Relaxed point defects in PtPAs (P213)

Each is one defect in a periodic cell, named by the atoms that it adds and removes. Nearby atoms may have rearranged, and its site needn't be the most stable one. Unless it was free, the lattice is the bulk crystal's, which may come from another functional.

One Pt vacancy (As16P16Pt15, charge -2, atomic moments summing to 1.3 μB), relaxed in r2SCAN:
47
Lattice="5.8663 -5.8663 -5.8663 5.8663 5.8663 -5.8663 5.8663 -5.8663 5.8663" pbc="T T T"
As 12.379 -0.677 -9.598
P 11.096 0.633 -8.165
As 9.465 -2.261 -8.126
As 14.024 -5.215 -6.508
P 12.39 -2.262 -6.538
As 8.133 0.672 -6.527
P 6.576 3.661 -6.535
Pt 11.687 -0.06 -5.929
Pt 8.742 -2.891 -5.814
P 15.376 -6.537 -5.166
As 11.062 -3.611 -5.21
P 9.464 -0.663 -5.198
As 5.227 2.302 -5.22
As 12.397 -6.525 -3.608
P 8.133 -3.604 -3.601
P 14.01 -3.597 -3.596
As 6.525 -0.69 -3.604
P 8.139 2.269 -3.595
Pt 8.844 -5.812 -2.995
Pt 14.7 -5.809 -2.979
Pt 8.849 0.06 -2.986
Pt 5.91 -3.004 -2.893
Pt 11.792 -2.988 -2.882
Pt 5.918 2.883 -2.883
As 9.462 -8.122 -2.268
P 11.076 -5.191 -2.268
As 3.604 -2.263 -2.272
As 9.468 -2.259 -2.261
P 5.199 0.657 -2.27
As 8.138 -5.205 -0.679
P 6.531 -2.261 -0.669
As 2.156 0.651 -0.687
P 12.361 -8.178 -0.638
Pt 11.686 -5.925 -0.052
Pt 5.812 -0.056 -0.061
Pt 8.757 -8.748 0.056
Pt 2.896 -2.889 0.056
Pt 8.746 -2.872 0.062
As 11.06 -9.645 0.633
P 3.571 -0.648 0.637
P 9.467 -6.546 0.653
As 5.215 -3.612 0.661
As 6.517 -6.514 2.282
P 8.142 -3.593 2.271
Pt 8.854 -5.805 2.874
Pt 5.92 -2.98 2.974
P 5.207 -5.159 3.625

One Pt vacancy (As16P16Pt15, charge -4), relaxed in r2SCAN:
47
Lattice="5.8663 -5.8663 -5.8663 5.8663 5.8663 -5.8663 5.8663 -5.8663 5.8663" pbc="T T T"
As 12.374 -0.708 -9.636
Pt 11.784 -2.989 -8.739
P 11.109 0.612 -8.179
As 9.465 -2.26 -8.128
As 14.041 -5.234 -6.495
P 12.385 -2.262 -6.539
As 8.132 0.678 -6.52
P 6.586 3.716 -6.532
Pt 11.688 -0.057 -5.928
Pt 8.762 -2.891 -5.816
Pt 8.761 2.968 -5.812
As 11.067 -3.612 -5.21
P 9.463 -0.655 -5.2
As 5.241 2.309 -5.232
P 15.407 -6.545 -5.141
As 12.399 -6.522 -3.612
P 8.137 -3.609 -3.608
P 14.011 -3.593 -3.593
As 6.519 -0.696 -3.604
P 8.14 2.27 -3.596
Pt 8.841 -5.815 -2.99
Pt 14.688 -5.807 -2.972
Pt 2.995 0.064 -2.991
Pt 8.845 0.067 -2.997
Pt 5.907 -3.003 -2.897
Pt 11.799 -2.993 -2.879
As 9.466 -8.122 -2.269
P 11.081 -5.188 -2.271
As 3.604 -2.263 -2.27
As 9.467 -2.254 -2.259
P 5.197 0.652 -2.265
As 8.137 -5.213 -0.68
P 6.533 -2.263 -0.665
As 2.118 0.673 -0.705
P 12.356 -8.192 -0.634
Pt 11.684 -5.928 -0.054
Pt 5.815 -0.056 -0.062
Pt 8.759 -8.744 0.056
Pt 8.741 -2.881 0.061
As 11.04 -9.682 0.632
P 3.553 -0.626 0.619
P 9.466 -6.549 0.65
As 5.219 -3.611 0.662
As 6.496 -6.488 2.3
P 8.143 -3.597 2.268
Pt 5.925 -2.977 2.959
P 5.201 -5.146 3.681

One Pt vacancy (As16P16Pt15, charge +1, atomic moments summing to 0.6 μB), loosely relaxed in r2SCAN:
47
Lattice="5.8663 -5.8663 -5.8663 5.8663 5.8663 -5.8663 5.8663 -5.8663 5.8663" pbc="T T T"
As 12.375 -0.667 -9.55
Pt 8.839 0.067 -8.831
As 9.463 -2.266 -8.12
P 11.077 0.649 -8.144
P 6.641 3.529 -6.554
As 13.992 -5.183 -6.519
P 12.379 -2.26 -6.537
As 8.139 0.654 -6.523
Pt 11.689 -0.062 -5.927
Pt 8.702 -2.896 -5.809
Pt 14.605 -2.876 -5.812
As 11.044 -3.607 -5.205
P 9.481 -0.672 -5.186
As 5.214 2.306 -5.203
P 15.268 -6.522 -5.139
As 12.393 -6.516 -3.603
P 8.13 -3.599 -3.599
P 14 -3.589 -3.598
As 6.538 -0.68 -3.609
P 8.144 2.271 -3.592
Pt 8.841 -5.807 -3.008
Pt 8.865 0.063 -2.972
Pt 11.793 -8.829 -2.891
Pt 5.926 -3.014 -2.888
Pt 11.787 -2.979 -2.873
Pt 5.917 2.879 -2.887
As 9.461 -8.116 -2.267
P 11.064 -5.191 -2.267
As 3.621 -2.27 -2.278
As 9.476 -2.257 -2.265
P 5.197 0.653 -2.275
As 8.132 -5.201 -0.689
P 6.541 -2.262 -0.673
As 2.171 0.579 -0.718
P 12.367 -8.166 -0.649
Pt 11.687 -5.924 -0.053
Pt 5.803 -0.057 -0.061
Pt 2.925 -2.896 0.057
Pt 8.764 -2.869 0.053
P 9.467 -6.535 0.65
As 11.027 -9.559 0.651
As 5.231 -3.614 0.66
P 3.591 -0.682 0.651
As 6.543 -6.524 2.268
P 8.149 -3.59 2.265
Pt 8.857 -5.814 2.865
P 5.236 -5.119 3.56

One Pt vacancy (As16P16Pt15, charge +5, atomic moments summing to 0.6 μB), relaxed in r2SCAN:
47
Lattice="5.8663 -5.8663 -5.8663 5.8663 5.8663 -5.8663 5.8663 -5.8663 5.8663" pbc="T T T"
As 12.433 -0.709 -9.277
Pt 8.861 0.066 -8.834
As 9.476 -2.279 -8.104
P 6.656 3.43 -6.589
P 6.542 -2.263 -6.516
P 12.394 -2.293 -6.528
As 8.131 0.651 -6.532
Pt 11.697 -0.076 -5.935
Pt 8.713 -2.893 -5.805
As 11.022 -3.626 -5.206
P 9.485 -0.692 -5.222
As 5.205 2.289 -5.194
P 14.983 -6.576 -5.106
As 12.366 -6.527 -3.603
P 8.136 -3.59 -3.6
P 14.005 -3.585 -3.599
As 6.548 -0.672 -3.617
P 8.15 2.276 -3.605
Pt 8.853 -5.798 -2.991
Pt 3.002 0.051 -2.991
Pt 8.873 0.058 -3.023
Pt 11.803 -8.833 -2.857
Pt 5.938 -2.997 -2.874
Pt 11.793 -2.995 -2.882
Pt 5.919 2.862 -2.882
As 9.467 -8.114 -2.251
P 5.199 -5.166 -2.262
As 3.63 -2.258 -2.266
As 9.484 -2.265 -2.265
P 5.206 0.645 -2.267
P 11.063 -5.182 -2.249
As 8.146 -5.196 -0.667
P 6.559 -2.266 -0.675
As 2.199 0.602 -0.705
As 8.142 0.711 -0.71
Pt 11.691 -5.919 -0.056
Pt 5.799 -0.063 -0.067
Pt 8.738 -8.737 0.062
Pt 2.926 -2.887 0.054
Pt 8.759 -2.862 0.061
As 5.213 -3.614 0.647
As 11.023 -9.386 0.706
P 9.49 -6.53 0.666
P 3.572 -0.665 0.656
As 6.594 -6.585 2.254
P 8.16 -3.601 2.281
P 5.174 -5.094 3.197

One Pt vacancy (As16P16Pt15, charge -1, atomic moments summing to 0.7 μB), loosely relaxed in r2SCAN:
47
Lattice="5.8663 -5.8663 -5.8663 5.8663 5.8663 -5.8663 5.8663 -5.8663 5.8663" pbc="T T T"
As 12.395 -0.679 -9.58
P 11.099 0.629 -8.157
As 9.467 -2.263 -8.127
As 14.004 -5.204 -6.525
P 12.392 -2.26 -6.533
As 8.132 0.674 -6.53
P 6.569 3.656 -6.521
Pt 11.687 -0.061 -5.923
Pt 8.741 -2.889 -5.814
Pt 14.619 -2.894 -5.815
P 15.342 -6.514 -5.176
As 11.066 -3.61 -5.205
P 9.465 -0.662 -5.199
As 5.222 2.306 -5.211
As 12.399 -6.52 -3.609
P 8.139 -3.606 -3.599
P 14.005 -3.594 -3.594
As 6.523 -0.695 -3.607
P 8.139 2.273 -3.595
Pt 8.85 -5.809 -2.991
Pt 14.706 -5.806 -2.979
Pt 8.844 0.061 -2.991
Pt 5.919 -3.021 -2.895
Pt 11.787 -2.975 -2.874
Pt 5.919 2.88 -2.881
As 9.462 -8.122 -2.269
P 11.078 -5.189 -2.265
As 3.611 -2.268 -2.275
As 9.468 -2.254 -2.265
P 5.195 0.651 -2.273
As 8.14 -5.205 -0.675
P 6.53 -2.264 -0.673
As 2.177 0.64 -0.677
P 12.371 -8.189 -0.648
Pt 11.684 -5.931 -0.052
Pt 5.811 -0.058 -0.063
Pt 2.895 -2.876 0.055
Pt 8.755 -2.871 0.06
As 11.069 -9.651 0.616
P 3.584 -0.654 0.649
P 9.467 -6.552 0.659
As 5.211 -3.612 0.657
As 6.514 -6.511 2.284
P 8.142 -3.592 2.271
Pt 8.848 -5.811 2.876
Pt 5.921 -2.974 2.971
P 5.186 -5.147 3.61

One Pt vacancy (As16P16Pt15, charge -3, atomic moments summing to 0.7 μB), relaxed in r2SCAN:
47
Lattice="5.8663 -5.8663 -5.8663 5.8663 5.8663 -5.8663 5.8663 -5.8663 5.8663" pbc="T T T"
As 12.394 -0.707 -9.624
Pt 11.783 -2.989 -8.738
P 11.111 0.608 -8.179
As 9.465 -2.26 -8.128
P 12.392 -2.261 -6.534
As 8.132 0.682 -6.523
P 6.574 3.695 -6.513
Pt 11.689 -0.06 -5.926
Pt 8.758 -2.887 -5.815
P 15.376 -6.529 -5.156
As 11.071 -3.608 -5.205
P 9.465 -0.653 -5.201
As 5.226 2.307 -5.216
As 12.399 -6.518 -3.61
P 8.14 -3.612 -3.606
P 14.006 -3.593 -3.591
As 6.519 -0.701 -3.608
P 8.139 2.272 -3.595
Pt 8.847 -5.815 -2.987
Pt 14.69 -5.807 -2.972
Pt 2.994 0.06 -2.991
Pt 8.841 0.067 -3.002
Pt 5.913 -3.017 -2.903
Pt 11.791 -2.974 -2.874
As 9.467 -8.124 -2.268
P 11.081 -5.184 -2.269
As 3.61 -2.266 -2.275
As 9.463 -2.25 -2.261
P 5.198 0.649 -2.269
As 8.139 -5.213 -0.678
P 6.527 -2.264 -0.673
As 2.15 0.66 -0.693
P 12.365 -8.194 -0.646
As 8.16 0.641 -0.641
Pt 11.685 -5.93 -0.056
Pt 5.817 -0.056 -0.062
Pt 8.758 -8.756 0.053
Pt 2.895 -2.879 0.057
Pt 8.739 -2.879 0.06
As 11.057 -9.683 0.609
P 3.571 -0.631 0.63
P 9.468 -6.553 0.653
As 5.214 -3.612 0.658
As 6.496 -6.484 2.303
P 8.143 -3.596 2.271
Pt 5.924 -2.976 2.959
P 5.179 -5.142 3.671

One P vacancy (As16P15Pt16, charge -3, atomic moments summing to 1.4 μB), loosely relaxed in r2SCAN:
47
Lattice="5.8663 -5.8663 -5.8663 5.8663 5.8663 -5.8663 5.8663 -5.8663 5.8663" pbc="T T T"
As 9.493 -2.242 -8.181
As 8.14 -5.156 -6.501
P 6.541 -2.275 -6.508
P 12.397 -2.281 -6.529
As 8.143 0.682 -6.534
Pt 8.769 -2.84 -5.862
Pt 11.686 -0.057 -5.927
P 9.458 -6.505 -5.177
As 5.241 -3.612 -5.163
As 11.033 -3.608 -5.194
P 9.463 -0.68 -5.206
As 6.588 -6.489 -3.604
As 12.398 -6.539 -3.594
P 14.016 -3.587 -3.587
As 6.546 -0.728 -3.609
As 12.385 -0.681 -3.599
P 8.144 2.264 -3.587
Pt 8.895 -5.863 -2.966
Pt 14.729 -5.801 -3.006
Pt 8.842 0.046 -3.004
Pt 11.776 -3.001 -2.883
Pt 5.935 2.892 -2.902
Pt 5.861 -2.983 -2.835
As 9.258 -2.443 -2.483
P 5.222 -5.185 -2.275
P 11.053 -5.192 -2.272
P 11.044 0.63 -2.27
P 5.219 0.656 -2.287
As 9.492 -8.162 -2.234
As 3.552 -2.226 -2.239
As 8.14 -5.173 -0.717
P 6.527 -2.272 -0.673
P 12.374 -2.261 -0.678
As 8.147 0.656 -0.681
Pt 11.686 -5.926 -0.057
Pt 5.823 -0.059 -0.057
Pt 11.692 -0.056 -0.058
Pt 8.749 -2.875 0.049
Pt 8.764 -8.762 0.064
Pt 2.859 -2.858 0.074
As 11.064 -3.6 0.647
P 9.472 -0.68 0.645
P 9.447 -6.522 0.659
As 5.199 -3.601 0.678
P 8.153 -3.587 2.278
Pt 8.829 -5.796 2.889
Pt 5.915 -3.019 3.005

One interstitial Pt atom (As16P16Pt17, charge +2), relaxed in r2SCAN:
49
Lattice="5.8663 -5.8663 -5.8663 5.8663 5.8663 -5.8663 5.8663 -5.8663 5.8663" pbc="T T T"
As 12.336 -0.769 -9.402
As 9.461 -2.295 -8.184
P 11.024 0.65 -8.123
As 8.101 0.673 -6.578
P 12.374 -2.292 -6.546
Pt 11.699 -0.061 -5.953
Pt 8.769 -2.714 -5.873
Pt 14.568 -2.902 -5.824
Pt 8.728 2.953 -5.821
As 11.027 -3.604 -5.22
P 9.494 -0.563 -5.238
Pt 7.348 -4.554 -4.423
As 12.407 -0.707 -3.655
As 6.507 -0.601 -3.654
As 12.414 -6.575 -3.629
P 13.96 -3.634 -3.628
P 8.091 -2.721 -3.596
P 8.119 2.252 -3.618
Pt 8.935 -6.024 -2.959
Pt 14.703 -5.826 -3.008
Pt 8.877 0.106 -2.992
Pt 11.777 -3.03 -2.908
Pt 5.895 2.803 -2.884
Pt 5.8 -2.928 -2.837
P 11.063 -5.263 -2.295
As 3.518 -2.279 -2.272
P 5.171 0.634 -2.254
P 11.098 0.629 -2.291
As 9.502 -8.239 -2.239
As 9.627 -2.13 -2.115
P 12.377 -8.103 -0.736
As 8.141 -5.211 -0.736
P 6.511 -2.276 -0.657
P 12.394 -2.332 -0.681
As 2.313 0.567 -0.694
As 8.113 0.66 -0.677
Pt 11.655 -5.933 -0.095
Pt 11.621 -0.174 -0.13
Pt 5.808 -0.087 -0.063
Pt 8.733 -2.891 0.051
As 11.013 -9.432 0.639
P 9.437 -6.542 0.623
As 5.196 -3.633 0.662
As 11.037 -3.644 0.661
P 3.646 -0.768 0.668
P 9.439 -0.683 0.668
P 8.121 -3.637 2.221
Pt 8.84 -5.84 2.83
Pt 5.931 -3.032 2.965

One interstitial Pt atom (As16P16Pt17, charge +4), relaxed in r2SCAN:
49
Lattice="5.8663 -5.8663 -5.8663 5.8663 5.8663 -5.8663 5.8663 -5.8663 5.8663" pbc="T T T"
As 12.424 -0.733 -9.492
As 9.543 -2.166 -8.257
P 6.709 -2.149 -6.677
P 12.388 -2.234 -6.581
As 8.157 0.695 -6.593
Pt 8.93 -2.645 -5.959
Pt 11.726 -0.042 -5.934
Pt 14.52 -2.847 -5.841
P 9.567 -0.558 -5.25
Pt 6.813 -3.874 -5.151
As 11.076 -3.557 -5.212
As 12.421 -6.505 -3.64
P 13.913 -3.503 -3.584
As 6.547 -0.678 -3.609
P 8.151 2.273 -3.625
P 8.203 -3.607 -3.373
Pt 14.792 -5.7 -3.105
Pt 8.885 -5.82 -2.98
Pt 8.858 0.07 -3.041
Pt 11.822 -8.841 -2.875
Pt 11.769 -2.989 -2.881
Pt 5.942 2.863 -2.906
Pt 5.945 -2.963 -2.764
As 9.486 -8.145 -2.266
P 11.089 -5.201 -2.276
As 3.598 -2.227 -2.251
P 5.214 0.67 -2.293
P 11.075 0.65 -2.315
P 5.292 -5.213 -2.231
As 9.536 -2.184 -2.231
As 8.068 0.689 -0.753
As 8.167 -5.198 -0.663
P 12.403 -2.384 -0.687
As 2.216 0.447 -0.741
P 6.545 -2.247 -0.622
Pt 11.703 -5.961 -0.072
Pt 11.64 -0.261 -0.147
Pt 5.801 -0.044 -0.082
Pt 2.893 -2.872 0.052
Pt 8.757 -2.889 0.059
P 9.412 -0.701 0.545
P 9.491 -6.548 0.644
As 11.05 -3.664 0.678
As 5.214 -3.59 0.683
P 3.646 -0.691 0.684
As 10.387 -9.943 1.13
As 6.556 -6.529 2.234
P 8.152 -3.585 2.272
Pt 8.875 -5.799 2.845

One interstitial Pt atom (As16P16Pt17, charge -2), loosely relaxed in r2SCAN:
49
Lattice="5.8663 -5.8663 -5.8663 5.8663 5.8663 -5.8663 5.8663 -5.8663 5.8663" pbc="T T T"
As 9.528 -2.238 -8.255
As 8.197 -5.145 -6.565
P 12.378 -2.234 -6.57
As 8.168 0.692 -6.552
Pt 9.003 -2.755 -5.995
Pt 14.549 -2.839 -5.88
Pt 11.705 -0.046 -5.922
P 9.474 -6.519 -5.2
Pt 6.729 -3.644 -5.16
As 11.113 -3.593 -5.225
P 9.516 -0.626 -5.231
As 5.217 2.24 -5.211
As 6.554 -6.535 -3.612
As 12.414 -6.529 -3.63
P 13.922 -3.593 -3.615
As 6.532 -0.698 -3.611
P 8.162 2.266 -3.618
P 8.166 -3.691 -3.459
Pt 14.7 -5.831 -2.999
Pt 8.853 0.05 -3.027
Pt 8.902 -5.857 -2.945
Pt 11.781 -2.994 -2.876
Pt 5.943 2.885 -2.925
Pt 5.924 -2.947 -2.699
As 9.503 -8.167 -2.274
P 11.099 -5.201 -2.275
As 3.577 -2.253 -2.284
As 9.491 -2.239 -2.263
P 5.221 0.674 -2.289
P 5.212 -5.187 -2.223
P 12.534 -7.971 -0.865
As 8.169 -5.213 -0.655
P 12.423 -2.32 -0.699
As 8.116 0.665 -0.716
P 6.543 -2.252 -0.594
Pt 11.712 -5.897 -0.085
Pt 11.682 -0.233 -0.121
Pt 5.833 -0.051 -0.064
Pt 2.892 -2.869 0.034
Pt 8.768 -2.881 0.044
P 9.5 -6.574 0.64
P 9.458 -0.695 0.631
As 5.206 -3.61 0.667
As 10.424 -9.96 1.048
P 8.16 -3.607 2.226
As 6.533 -6.531 2.259
Pt 8.86 -5.813 2.844
Pt 5.956 -2.974 2.928
P 5.202 -5.191 3.6

One interstitial Pt atom (As16P16Pt17, charge -4), loosely relaxed in r2SCAN:
49
Lattice="5.8663 -5.8663 -5.8663 5.8663 5.8663 -5.8663 5.8663 -5.8663 5.8663" pbc="T T T"
As 12.386 -0.675 -9.476
As 9.472 -2.261 -8.107
P 11.042 0.637 -8.122
As 7.903 1.07 -6.94
As 13.981 -5.2 -6.511
P 12.388 -2.283 -6.547
Pt 11.743 -0.052 -5.957
Pt 8.731 -3.102 -5.852
Pt 14.576 -2.889 -5.818
Pt 7.968 -0.611 -5.385
P 9.483 -6.53 -5.168
As 11.058 -3.623 -5.184
P 10.001 -1.071 -4.823
As 12.388 -6.531 -3.603
P 8.122 -3.622 -3.6
P 13.981 -3.623 -3.635
As 6.44 -0.734 -3.561
As 12.428 -0.699 -3.608
P 8.144 2.242 -3.61
Pt 14.753 -5.823 -3.078
Pt 8.839 -5.795 -3.001
Pt 11.778 -8.84 -2.888
Pt 5.875 -3.022 -2.855
Pt 11.769 -2.998 -2.881
Pt 8.885 0.115 -2.868
Pt 5.906 2.87 -2.895
As 9.447 -8.117 -2.264
P 11.039 -5.187 -2.268
As 3.574 -2.265 -2.277
As 9.464 -2.248 -2.24
P 5.166 0.68 -2.246
P 12.373 -8.055 -0.663
As 8.117 -5.159 -0.692
P 12.381 -2.263 -0.659
As 2.253 0.591 -0.683
P 6.499 -2.288 -0.646
Pt 11.342 -5.937 -0.053
Pt 11.692 -0.066 -0.075
Pt 5.801 -0.056 -0.045
Pt 8.738 -2.872 0.052
Pt 2.915 -2.809 0.061
P 9.464 -0.682 0.613
As 11.055 -9.468 0.661
P 9.304 -6.549 0.672
As 5.176 -3.649 0.668
As 11.037 -3.605 0.672
P 8.146 -3.593 2.266
Pt 8.822 -5.822 2.898
P 5.243 -5.188 3.588

One interstitial Pt atom (As16P16Pt17, charge +3, atomic moments summing to 0.8 μB), relaxed in r2SCAN:
49
Lattice="5.8663 -5.8663 -5.8663 5.8663 5.8663 -5.8663 5.8663 -5.8663 5.8663" pbc="T T T"
As 12.342 -0.759 -9.395
As 9.46 -2.292 -8.191
P 11.012 0.652 -8.105
As 8.098 0.673 -6.58
P 12.37 -2.294 -6.54
Pt 8.753 -2.749 -5.888
Pt 11.69 -0.063 -5.949
Pt 14.565 -2.9 -5.824
Pt 8.727 2.961 -5.823
As 11.026 -3.61 -5.218
P 9.488 -0.576 -5.244
Pt 7.367 -4.55 -4.409
As 12.404 -0.712 -3.652
As 6.51 -0.603 -3.665
As 12.417 -6.579 -3.635
P 13.961 -3.628 -3.632
P 8.098 -2.704 -3.584
P 8.116 2.252 -3.623
Pt 14.701 -5.822 -3.01
Pt 8.874 0.105 -2.997
Pt 8.946 -6.021 -2.946
Pt 11.78 -3.03 -2.906
Pt 5.893 2.799 -2.884
Pt 5.807 -2.957 -2.845
P 11.071 -5.266 -2.294
As 3.522 -2.281 -2.273
P 5.176 0.63 -2.253
P 11.09 0.631 -2.293
As 9.5 -8.244 -2.237
As 9.637 -2.124 -2.105
P 12.369 -8.108 -0.743
As 8.134 -5.216 -0.726
P 6.51 -2.282 -0.657
P 12.39 -2.323 -0.677
As 2.333 0.598 -0.702
As 8.111 0.665 -0.686
Pt 11.654 -5.934 -0.101
Pt 11.618 -0.152 -0.12
Pt 5.811 -0.087 -0.069
Pt 8.733 -2.892 0.057
As 11.005 -9.434 0.63
P 9.436 -6.544 0.627
As 5.189 -3.631 0.663
As 11.036 -3.647 0.657
P 3.66 -0.759 0.677
P 9.435 -0.68 0.657
P 8.115 -3.638 2.22
Pt 8.849 -5.844 2.832
Pt 5.928 -3.036 2.962

One interstitial Pt atom (As16P16Pt17, charge +1, atomic moments summing to 0.7 μB), loosely relaxed in r2SCAN:
49
Lattice="5.8663 -5.8663 -5.8663 5.8663 5.8663 -5.8663 5.8663 -5.8663 5.8663" pbc="T T T"
As 12.342 -0.763 -9.389
As 9.457 -2.29 -8.193
P 11.024 0.656 -8.118
As 8.108 0.676 -6.571
P 12.375 -2.289 -6.543
Pt 8.774 -2.727 -5.885
Pt 11.693 -0.064 -5.946
Pt 14.576 -2.903 -5.825
Pt 8.728 2.962 -5.822
As 11.038 -3.606 -5.219
P 9.489 -0.581 -5.234
Pt 7.354 -4.589 -4.438
As 12.402 -6.57 -3.622
P 13.969 -3.633 -3.626
P 8.106 -2.784 -3.588
As 12.405 -0.706 -3.649
As 6.501 -0.616 -3.638
P 8.121 2.247 -3.614
Pt 14.697 -5.829 -3.005
Pt 8.871 0.098 -2.991
Pt 8.939 -6.014 -2.946
Pt 11.789 -3.025 -2.905
Pt 5.893 2.81 -2.886
Pt 5.797 -2.909 -2.84
P 11.065 -5.245 -2.295
As 3.517 -2.274 -2.277
P 5.171 0.643 -2.259
P 11.093 0.637 -2.3
As 9.49 -8.232 -2.243
As 9.627 -2.137 -2.118
P 12.378 -8.103 -0.733
As 8.142 -5.219 -0.728
P 6.507 -2.271 -0.657
P 12.39 -2.316 -0.676
As 2.327 0.593 -0.716
As 8.113 0.66 -0.675
Pt 11.664 -5.931 -0.091
Pt 11.604 -0.168 -0.141
Pt 5.81 -0.081 -0.063
Pt 8.73 -2.897 0.052
As 11.017 -9.443 0.633
P 9.44 -6.55 0.621
As 5.192 -3.629 0.657
As 11.042 -3.644 0.659
P 3.639 -0.751 0.663
P 9.432 -0.686 0.669
P 8.118 -3.637 2.225
Pt 8.839 -5.841 2.82
Pt 5.924 -3.03 2.965

One interstitial Pt atom (As16P16Pt17, charge -1, atomic moments summing to 0.7 μB), relaxed in r2SCAN:
49
Lattice="5.8663 -5.8663 -5.8663 5.8663 5.8663 -5.8663 5.8663 -5.8663 5.8663" pbc="T T T"
As 9.526 -2.239 -8.248
As 8.207 -5.154 -6.569
P 12.382 -2.233 -6.575
As 8.165 0.693 -6.546
Pt 9.006 -2.757 -5.981
Pt 14.539 -2.84 -5.864
Pt 11.707 -0.046 -5.927
P 9.476 -6.522 -5.199
Pt 6.732 -3.674 -5.161
As 11.123 -3.594 -5.226
P 9.519 -0.622 -5.228
As 5.212 2.236 -5.209
As 6.553 -6.549 -3.617
As 12.411 -6.535 -3.632
P 13.928 -3.581 -3.593
As 6.536 -0.695 -3.609
P 8.161 2.268 -3.614
P 8.193 -3.659 -3.463
Pt 8.896 -5.844 -2.956
Pt 14.704 -5.818 -3.003
Pt 8.858 0.055 -3.02
Pt 11.782 -2.995 -2.879
Pt 5.943 2.881 -2.921
Pt 5.908 -2.956 -2.712
As 9.498 -8.156 -2.271
P 11.095 -5.204 -2.279
As 3.579 -2.246 -2.27
As 9.5 -2.226 -2.253
P 5.219 0.672 -2.293
P 5.212 -5.199 -2.231
P 12.549 -7.977 -0.85
As 8.166 -5.206 -0.665
P 12.423 -2.321 -0.695
As 8.103 0.666 -0.716
P 6.542 -2.253 -0.604
Pt 11.707 -5.908 -0.085
Pt 11.664 -0.233 -0.126
Pt 5.826 -0.053 -0.068
Pt 2.892 -2.868 0.042
Pt 8.763 -2.881 0.044
P 9.492 -6.56 0.638
P 9.443 -0.694 0.629
As 5.209 -3.606 0.665
As 10.429 -9.946 1.025
As 6.544 -6.54 2.247
P 8.155 -3.607 2.229
Pt 8.862 -5.811 2.845
Pt 5.95 -2.984 2.943
P 5.216 -5.211 3.584

One interstitial Pt atom (As16P16Pt17, charge -3, atomic moments summing to 0.7 μB), loosely relaxed in r2SCAN:
49
Lattice="5.8663 -5.8663 -5.8663 5.8663 5.8663 -5.8663 5.8663 -5.8663 5.8663" pbc="T T T"
As 12.381 -0.677 -9.481
As 9.475 -2.265 -8.103
P 11.041 0.629 -8.135
As 7.908 1.02 -6.871
P 12.396 -2.277 -6.553
As 13.974 -5.191 -6.494
Pt 11.741 -0.049 -5.968
Pt 8.748 -3.126 -5.843
Pt 14.588 -2.878 -5.818
Pt 7.961 -0.68 -5.352
P 9.468 -6.541 -5.183
As 11.069 -3.628 -5.195
P 10.01 -1.083 -4.816
As 12.382 -6.542 -3.62
P 8.121 -3.62 -3.593
P 13.982 -3.601 -3.63
P 8.148 2.256 -3.597
As 6.462 -0.728 -3.52
Pt 14.708 -5.808 -3.062
Pt 8.832 -5.799 -3.004
Pt 11.772 -2.999 -2.888
Pt 8.865 0.116 -2.858
Pt 5.913 2.872 -2.897
Pt 5.872 -3.026 -2.849
As 9.458 -8.114 -2.263
P 11.026 -5.185 -2.32
As 3.576 -2.259 -2.274
As 9.462 -2.246 -2.236
P 5.162 0.689 -2.247
P 12.384 -8.072 -0.664
As 8.13 -5.161 -0.692
P 12.365 -2.251 -0.663
As 2.243 0.585 -0.696
P 6.492 -2.291 -0.644
Pt 11.39 -5.87 -0.124
Pt 11.68 -0.06 -0.072
Pt 5.797 -0.061 -0.049
Pt 8.729 -2.87 0.055
Pt 2.889 -2.819 0.056
P 9.453 -0.677 0.635
As 11.056 -9.459 0.667
P 9.361 -6.537 0.663
As 5.168 -3.651 0.665
As 11.026 -3.579 0.67
As 6.57 -6.558 2.248
P 8.143 -3.592 2.269
Pt 8.83 -5.819 2.888
Pt 5.914 -2.982 2.976
P 5.234 -5.189 3.588

One interstitial As atom (As17P16Pt16, charge +1), loosely relaxed in r2SCAN:
49
Lattice="5.8663 -5.8663 -5.8663 5.8663 5.8663 -5.8663 5.8663 -5.8663 5.8663" pbc="T T T"
As 12.376 -0.708 -9.525
As 9.5 -2.216 -8.267
P 11.016 0.652 -8.181
P 12.376 -2.272 -6.597
As 8.119 0.686 -6.601
Pt 8.789 -2.795 -6.032
Pt 11.652 -0.07 -5.978
Pt 14.585 -2.887 -5.888
Pt 8.729 2.995 -5.858
As 11.027 -3.588 -5.263
P 9.444 -0.665 -5.275
As 7.671 -4.049 -4.415
As 12.376 -6.535 -3.662
P 13.973 -3.614 -3.688
As 12.388 -0.68 -3.675
P 8.114 2.261 -3.671
As 6.521 -0.681 -3.644
Pt 14.685 -5.786 -3.067
Pt 8.824 0.087 -3.072
Pt 8.871 -5.902 -2.957
Pt 11.783 -3.003 -2.953
Pt 5.913 2.868 -2.948
Pt 5.819 -2.961 -2.828
P 8.118 -3.567 -2.374
As 9.459 -8.177 -2.313
P 11.071 -5.215 -2.306
As 3.528 -2.26 -2.331
P 5.197 0.671 -2.33
As 9.693 -2.014 -2.116
As 2.259 0.642 -0.855
P 12.376 -8.112 -0.758
P 12.39 -2.279 -0.722
As 8.1 0.679 -0.734
As 8.116 -5.258 -0.592
P 6.466 -2.226 -0.603
Pt 11.68 -5.936 -0.101
Pt 11.648 -0.084 -0.145
Pt 5.78 -0.037 -0.102
Pt 8.762 -2.867 0.138
As 11.017 -9.489 0.597
P 9.517 -6.617 0.643
As 5.153 -3.631 0.637
As 11.075 -3.624 0.629
P 3.566 -0.657 0.582
P 9.447 -0.646 0.624
P 8.133 -3.608 2.251
Pt 8.854 -5.833 2.78
Pt 5.905 -2.988 2.924
P 5.195 -5.181 3.52
